Relaxed structures from a DFT study of these cases:
- interstitial O in TiSi (Pnma)
- a neutral Si vacancy in TiSi (Pnma)
- O trapped at a vacancy of Si in TiSi (Pnma)
- a neutral Ti vacancy in TiSi (Pnma)
- O trapped at a vacancy of Ti in TiSi (Pnma)
- O migration by the interstitial mechanism in TiSi (Pnma)

They can include metastable forms, forms that only their symmetry keeps from distorting, and reference structures, such as a clean host or a free molecule. Many lattices were held, and may come from another functional. Learned potentials proposed many of the starting structures, and made any amorphous part.

A supercell (1 O, 48 Si and 48 Ti atoms), relaxed in r2SCAN:
97
Lattice="6.511 0 9.9845 6.511 0 -9.9845 6.511 10.8964 0" pbc="T T T"
Si 12.709 9.981 -8.216
Ti 10.895 8.161 -8.131
Ti 8.627 6.351 -6.85
Si 6.804 0.91 -6.777
Ti 8.599 2.777 -6.826
Si 13.26 8.133 -6.771
Si 10.051 4.551 -5.705
Si 10.055 8.17 -5.717
Si 10 1.046 -5.591
Ti 5.371 2.722 -5.632
Ti 11.871 6.341 -5.624
Ti 11.877 9.991 -5.641
Ti 7.677 0.918 -4.36
Ti 7.635 4.569 -4.355
Ti 14.158 8.168 -4.374
Si 9.477 6.367 -4.267
Si 9.484 9.988 -4.277
Si 9.449 2.81 -4.186
Si 15.952 9.973 -4.179
Ti 10.9 0.912 -3.155
Si 6.225 2.729 -3.219
Si 6.215 6.361 -3.218
Si 12.744 6.361 -3.22
Si 12.74 9.99 -3.227
Ti 4.406 0.909 -3.147
Ti 10.92 4.571 -3.117
Ti 10.918 8.176 -3.145
Ti 8.616 6.348 -1.861
Ti 15.134 6.353 -1.855
Ti 8.621 9.986 -1.869
Si 6.79 0.908 -1.776
Ti 8.599 2.735 -1.817
Si 6.785 4.546 -1.774
Si 13.311 4.543 -1.772
Si 6.798 8.168 -1.768
Si 13.305 8.169 -1.778
Ti 15.113 9.983 -1.822
Si 3.536 0.914 -0.748
Si 10.053 0.912 -0.727
Si 3.539 4.534 -0.723
Si 10.053 4.542 -0.718
Si 10.049 8.151 -0.748
Si 16.566 8.169 -0.722
Ti 5.365 2.727 -0.641
Ti 11.877 2.731 -0.638
Ti 5.358 6.351 -0.644
Ti 11.877 6.353 -0.635
Ti 11.865 9.981 -0.643
Ti 18.384 9.986 -0.642
Ti 1.138 0.899 0.635
Ti 7.664 0.924 0.628
Ti 7.656 4.546 0.632
Ti 14.167 4.537 0.637
Ti 7.637 8.16 0.646
Ti 14.184 8.154 0.627
Si 2.959 2.717 0.731
Si 9.486 2.729 0.729
Si 9.47 6.35 0.721
Si 15.995 6.345 0.721
Si 9.461 9.963 0.652
Si 15.994 9.991 0.726
Si 12.806 9.966 1.745
Ti 4.455 0.92 1.798
Si 6.247 2.744 1.776
Si 12.735 2.727 1.774
Si 6.207 6.341 1.765
Si 12.749 6.345 1.767
Ti 10.932 8.119 1.826
Ti 10.908 0.915 1.859
Ti 4.397 4.529 1.859
Ti 10.909 4.545 1.859
Ti 8.624 2.732 3.134
Ti 8.612 6.345 3.131
Ti 8.53 9.916 3.094
Ti 15.148 9.987 3.134
Si 6.814 0.921 3.207
Si 6.799 4.543 3.221
Si 13.3 4.547 3.219
Si 13.325 8.158 3.206
O 10.356 10.694 3.319
Si 10.054 0.911 4.268
Si 10.057 4.538 4.271
Si 10.048 8.132 4.282
Ti 5.365 2.751 4.364
Ti 11.886 6.351 4.353
Ti 11.952 9.969 4.352
Ti 7.66 0.906 5.63
Ti 7.656 4.54 5.631
Ti 14.165 8.17 5.627
Si 9.48 2.725 5.714
Si 9.478 6.35 5.719
Si 6.223 2.729 6.769
Si 12.741 9.989 6.782
Ti 10.909 4.54 6.85
Ti 10.914 8.171 6.851
Ti 8.619 2.729 8.123
Si 6.796 0.913 8.212

A supercell (1 O, 48 Si and 48 Ti atoms), relaxed in r2SCAN:
97
Lattice="6.511 0 9.9845 6.511 0 -9.9845 6.511 10.8964 0" pbc="T T T"
Si 12.726 9.976 -8.217
Ti 10.911 8.156 -8.121
Ti 8.612 2.722 -6.854
Ti 8.632 6.34 -6.855
Si 6.782 0.908 -6.787
Si 13.309 8.17 -6.771
Ti 5.357 2.728 -5.651
Si 10.056 4.536 -5.721
Si 10.05 8.165 -5.713
Ti 11.868 9.984 -5.65
Ti 11.873 6.365 -5.627
Ti 7.653 0.908 -4.399
Ti 7.657 4.549 -4.362
Ti 14.168 8.163 -4.361
Si 9.474 2.728 -4.266
Si 9.481 6.354 -4.269
Si 9.481 9.99 -4.274
Si 15.985 9.985 -4.266
Si 6.225 2.743 -3.262
Si 12.736 9.969 -3.262
Si 6.22 6.344 -3.216
Si 12.731 6.368 -3.215
Ti 4.414 0.908 -3.13
Ti 10.913 0.908 -3.147
Ti 10.91 4.551 -3.138
Ti 10.904 8.177 -3.137
Si 6.871 0.908 -1.946
Ti 8.619 6.35 -1.856
Ti 15.13 6.363 -1.856
Ti 8.584 9.947 -1.885
Ti 8.635 2.73 -1.848
Si 6.786 4.521 -1.766
Si 13.291 4.561 -1.773
Si 6.779 8.152 -1.773
Si 13.296 8.192 -1.766
Ti 15.146 9.983 -1.848
Si 3.358 0.907 -0.806
Si 10.092 0.908 -0.736
Si 3.544 4.527 -0.723
Si 10.064 4.552 -0.723
Si 10.055 8.185 -0.723
Si 16.576 8.16 -0.723
Ti 5.359 2.629 -0.625
Ti 11.888 2.736 -0.647
Ti 5.365 6.333 -0.635
Ti 11.875 6.378 -0.636
Ti 18.399 9.976 -0.647
Ti 11.871 10.085 -0.625
O 5.758 0.909 0.435
Ti 1.09 0.908 0.63
Ti 7.731 0.908 0.589
Ti 7.673 4.53 0.642
Ti 14.163 4.549 0.631
Ti 7.653 8.164 0.631
Ti 14.185 8.182 0.642
Si 2.936 2.716 0.71
Si 9.514 2.736 0.715
Si 15.995 6.347 0.721
Si 9.484 6.365 0.721
Si 9.448 9.997 0.71
Si 16.025 9.976 0.715
Ti 4.339 0.908 1.835
Si 12.726 2.737 1.768
Si 6.228 6.348 1.776
Si 12.739 6.364 1.776
Ti 10.911 0.908 1.861
Si 6.286 2.808 1.894
Ti 4.4 4.518 1.856
Ti 10.911 4.556 1.863
Ti 10.911 8.193 1.856
Si 12.796 9.905 1.893
Ti 8.645 2.728 3.132
Ti 8.633 6.372 3.13
Ti 8.612 9.991 3.13
Ti 15.156 9.984 3.132
Si 6.821 0.908 3.248
Si 13.309 4.542 3.213
Si 6.821 4.579 3.264
Si 13.332 8.133 3.264
Si 3.539 0.908 4.276
Si 10.058 0.908 4.271
Si 10.05 4.547 4.271
Si 10.056 8.176 4.264
Ti 5.367 2.728 4.365
Ti 11.873 6.347 4.357
Ti 11.878 9.985 4.365
Ti 7.654 0.908 5.636
Si 9.481 2.722 5.71
Ti 7.661 4.543 5.653
Si 9.482 6.358 5.715
Ti 14.171 8.169 5.653
Si 6.213 2.731 6.764
Ti 10.904 4.535 6.847
Ti 10.91 8.162 6.847
Si 12.725 9.981 6.764
Ti 8.584 2.765 8.099
Si 6.784 0.908 8.196

A supercell (1 O, 48 Si and 48 Ti atoms), relaxed in r2SCAN:
97
Lattice="6.511 0 9.9845 6.511 0 -9.9845 6.511 10.8964 0" pbc="T T T"
Si 12.729 9.984 -8.213
Ti 10.919 8.157 -8.128
Ti 8.617 6.361 -6.853
Si 6.776 0.899 -6.766
Ti 8.551 2.724 -6.825
Si 13.31 8.179 -6.763
Si 10.018 4.55 -5.684
Si 10.067 8.156 -5.707
Ti 5.357 2.724 -5.636
Ti 11.883 6.337 -5.638
Ti 11.875 9.981 -5.63
Ti 7.647 0.902 -4.356
Ti 7.647 4.546 -4.356
Ti 14.169 8.173 -4.353
Si 9.463 2.723 -4.255
Si 9.479 6.358 -4.259
Si 9.482 9.98 -4.272
Si 15.99 9.986 -4.258
Si 6.224 2.724 -3.23
Si 6.222 6.362 -3.221
Si 12.735 6.353 -3.222
Si 12.733 9.982 -3.221
Ti 4.401 0.902 -3.137
Ti 10.915 0.917 -3.132
Ti 10.914 4.53 -3.132
Ti 10.913 8.168 -3.135
Ti 8.625 6.36 -1.854
Ti 15.134 6.361 -1.863
Ti 8.623 9.983 -1.862
Ti 15.135 9.983 -1.854
Si 6.8 0.899 -1.782
Ti 8.617 2.724 -1.85
Si 6.8 4.548 -1.783
Si 13.31 4.544 -1.764
Si 6.797 8.173 -1.776
Si 13.308 8.171 -1.776
Si 3.539 0.903 -0.724
Si 10.058 0.906 -0.721
Ti 5.357 2.724 -0.721
Si 3.539 4.545 -0.725
Si 10.058 4.542 -0.721
Si 10.057 8.177 -0.731
Si 16.568 8.167 -0.731
Ti 11.877 2.724 -0.633
Ti 5.364 6.358 -0.633
Ti 11.879 6.362 -0.643
Ti 11.875 9.986 -0.634
Ti 18.389 9.982 -0.642
Ti 7.68 0.844 0.624
Ti 1.131 0.904 0.646
Ti 14.153 4.544 0.646
Ti 7.68 4.604 0.623
Ti 7.655 8.176 0.633
Ti 14.166 8.168 0.633
Si 2.933 2.724 0.688
Si 9.471 2.724 0.725
Si 9.503 6.378 0.72
Si 15.976 6.361 0.716
Si 9.466 9.983 0.717
Si 16.014 9.966 0.72
Si 6.459 2.724 1.619
Si 12.719 2.724 1.776
Si 6.241 6.376 1.772
Si 12.729 6.36 1.771
Si 12.751 9.968 1.772
Ti 4.401 0.849 1.872
Ti 10.902 0.902 1.856
Ti 10.902 4.545 1.856
Ti 4.401 4.6 1.871
Ti 10.919 8.186 1.857
O 4.994 2.726 2.442
Ti 8.627 2.724 3.136
Ti 8.654 6.398 3.129
Ti 15.165 9.946 3.13
Ti 8.617 9.983 3.132
Si 6.897 0.843 3.225
Si 13.288 4.548 3.218
Si 6.898 4.605 3.225
Si 13.31 8.165 3.222
Si 3.508 0.897 4.301
Si 10.055 0.899 4.271
Si 10.055 4.548 4.271
Si 10.067 8.188 4.277
Ti 11.883 10.005 4.348
Ti 5.375 2.722 4.397
Ti 11.875 6.363 4.355
Ti 14.169 8.171 5.631
Ti 7.667 0.911 5.653
Si 9.487 2.724 5.715
Ti 7.667 4.537 5.652
Si 9.482 6.364 5.712
Si 6.238 2.724 6.791
Ti 10.911 4.546 6.848
Ti 10.913 8.176 6.85
Si 12.735 9.991 6.763
Ti 8.617 2.724 8.124
Si 6.799 0.904 8.221

A supercell (1 O, 47 Si and 48 Ti atoms), relaxed in r2SCAN:
96
Lattice="6.511 0 9.9845 6.511 0 -9.9845 6.511 10.8964 0" pbc="T T T"
Si 12.767 9.993 -8.205
Ti 10.926 8.175 -8.122
Ti 8.766 2.536 -6.813
Ti 8.623 6.354 -6.845
Si 13.353 8.195 -6.761
Si 6.81 0.908 -6.742
Si 10.037 4.498 -5.701
Si 10.06 8.165 -5.711
Ti 5.37 2.73 -5.627
Ti 11.87 6.342 -5.632
Ti 11.881 9.983 -5.627
Ti 7.616 0.909 -4.318
Si 9.473 2.658 -4.265
Ti 7.666 4.53 -4.341
Si 9.477 6.351 -4.274
Ti 14.177 8.183 -4.341
Si 9.472 9.992 -4.28
Si 15.985 10.056 -4.265
Ti 4.4 0.908 -3.154
Si 6.217 2.731 -3.216
Si 6.221 6.359 -3.224
Si 12.732 6.355 -3.224
Si 12.729 9.982 -3.216
Ti 10.887 0.908 -3.083
Ti 10.896 4.539 -3.138
Ti 10.906 8.169 -3.139
Ti 8.622 6.359 -1.86
Ti 15.133 6.353 -1.86
Ti 8.61 9.988 -1.875
Si 6.788 0.908 -1.778
Ti 8.61 2.728 -1.839
Si 6.797 4.55 -1.772
Si 13.301 4.534 -1.785
Si 6.79 8.18 -1.785
Si 13.308 8.164 -1.771
Ti 15.121 9.985 -1.839
Si 3.538 0.908 -0.776
Si 10.045 0.908 -0.707
Ti 5.364 2.732 -0.66
Si 3.542 4.544 -0.728
Si 10.055 4.542 -0.72
Si 10.053 8.169 -0.728
Si 16.566 8.171 -0.72
Ti 11.875 9.981 -0.66
Ti 11.881 2.717 -0.64
Ti 11.885 6.349 -0.632
Ti 5.374 6.364 -0.631
Ti 18.392 9.996 -0.64
Ti 1.142 0.908 0.615
Ti 7.674 0.908 0.615
Ti 14.171 4.541 0.637
Ti 7.659 4.551 0.646
Ti 7.66 8.172 0.637
Ti 14.17 8.162 0.647
Si 2.971 2.718 0.699
Si 9.489 2.73 0.728
Si 9.486 6.359 0.73
Si 15.997 6.354 0.73
Si 9.482 9.995 0.699
Si 16 9.983 0.728
Ti 4.47 0.909 1.74
Si 6.245 2.726 1.749
Si 12.755 9.987 1.749
Si 12.767 2.72 1.78
Si 6.233 6.356 1.792
Si 12.744 6.357 1.792
Ti 10.927 0.909 1.855
Ti 4.402 4.528 1.85
Ti 10.926 4.538 1.862
Ti 10.913 8.185 1.85
Ti 8.639 2.743 3.129
Ti 8.623 6.359 3.14
Ti 15.15 9.97 3.128
Si 6.865 0.908 3.171
Si 6.761 4.507 3.239
Si 13.353 4.519 3.223
Si 13.272 8.206 3.239
Ti 8.766 10.177 3.171
O 3.75 0.907 3.493
Si 10.059 0.908 4.261
Ti 5.213 2.542 4.288
Si 10.06 4.548 4.274
Si 10.037 8.216 4.283
Ti 11.726 10.17 4.288
Ti 11.87 6.371 4.352
Ti 7.624 0.908 5.602
Ti 7.66 4.539 5.632
Ti 14.171 8.174 5.632
Si 9.472 2.721 5.705
Si 9.477 6.362 5.71
Si 6.189 2.722 6.723
Si 12.701 9.991 6.723
Ti 10.906 4.544 6.846
Ti 10.896 8.175 6.846
Ti 8.61 2.726 8.11
Si 6.786 0.908 8.184

A supercell (1 O, 48 Si and 47 Ti atoms), relaxed in r2SCAN:
96
Lattice="6.511 0 9.9845 6.511 0 -9.9845 6.511 10.8964 0" pbc="T T T"
Ti 10.93 8.197 -8.104
Si 12.854 9.95 -8.129
Ti 8.62 6.36 -6.851
Ti 8.625 2.737 -6.832
Si 6.87 0.879 -6.672
Si 13.304 8.136 -6.734
Ti 5.378 2.699 -5.693
Si 10.046 4.543 -5.712
Si 10.053 8.165 -5.71
Ti 11.869 6.339 -5.623
Ti 11.873 9.977 -5.614
Ti 7.671 0.897 -4.308
Si 9.482 2.723 -4.271
Ti 7.652 4.544 -4.348
Si 9.475 6.355 -4.26
Ti 14.175 8.169 -4.336
Si 9.479 9.986 -4.272
Si 16.005 9.988 -4.262
Si 6.211 2.724 -3.239
Si 12.738 6.348 -3.211
Si 6.224 6.369 -3.205
Si 12.727 9.98 -3.21
Ti 4.396 0.905 -3.132
Ti 10.93 0.919 -3.13
Ti 10.915 4.535 -3.136
Ti 10.9 8.167 -3.116
Ti 8.596 2.752 -1.876
Ti 8.631 9.968 -1.876
Ti 15.114 9.959 -1.865
Si 6.787 0.91 -1.774
Si 6.781 4.546 -1.773
Si 13.311 4.529 -1.76
Ti 8.611 6.375 -1.842
Ti 15.144 6.36 -1.849
Si 13.297 8.165 -1.761
Si 6.78 8.206 -1.744
Si 9.931 0.906 -0.774
Si 3.496 0.914 -0.726
Ti 11.833 2.675 -0.678
Si 3.543 4.537 -0.685
Si 10.039 4.542 -0.723
Si 10.049 8.181 -0.68
Si 16.601 8.207 -0.706
Ti 5.363 2.718 -0.646
Ti 11.874 6.345 -0.639
Ti 5.371 6.37 -0.635
Ti 11.872 9.997 -0.639
Ti 18.429 10.142 -0.588
Ti 7.618 0.904 0.634
O 12.573 1.275 0.63
Ti 7.658 4.538 0.637
Ti 14.175 8.173 0.641
Si 2.84 2.676 0.703
Si 9.466 2.714 0.711
Ti 14.181 4.587 0.653
Si 9.508 6.334 0.742
Si 16.015 6.38 0.73
Ti 7.671 8.145 0.659
Si 9.371 10.04 0.709
Si 15.991 10.004 0.73
Si 12.947 2.627 1.704
Ti 4.389 0.909 1.845
Ti 10.898 0.916 1.824
Si 6.206 2.726 1.759
Ti 10.975 4.464 1.841
Si 6.213 6.344 1.779
Si 12.725 6.358 1.778
Si 12.719 9.982 1.765
Ti 4.385 4.527 1.854
Ti 10.904 8.177 1.858
Ti 8.613 2.719 3.126
Ti 8.623 6.347 3.138
Ti 15.125 9.982 3.136
Si 6.783 0.907 3.189
Si 6.794 4.534 3.215
Si 13.307 4.545 3.216
Si 13.303 8.174 3.218
Ti 8.638 9.952 3.169
Si 3.538 0.905 4.261
Si 10.055 0.896 4.259
Ti 5.355 2.722 4.332
Si 10.071 4.535 4.251
Si 10.063 8.161 4.279
Ti 11.873 9.992 4.344
Ti 11.884 6.36 4.361
Ti 7.648 0.908 5.574
Ti 7.666 4.542 5.627
Ti 14.163 8.175 5.638
Si 9.493 2.721 5.689
Si 9.49 6.351 5.717
Si 6.239 2.73 6.728
Si 12.743 9.999 6.75
Ti 10.905 4.542 6.857
Ti 10.919 8.179 6.856
Si 6.893 0.927 8.117
Ti 8.648 2.757 8.082
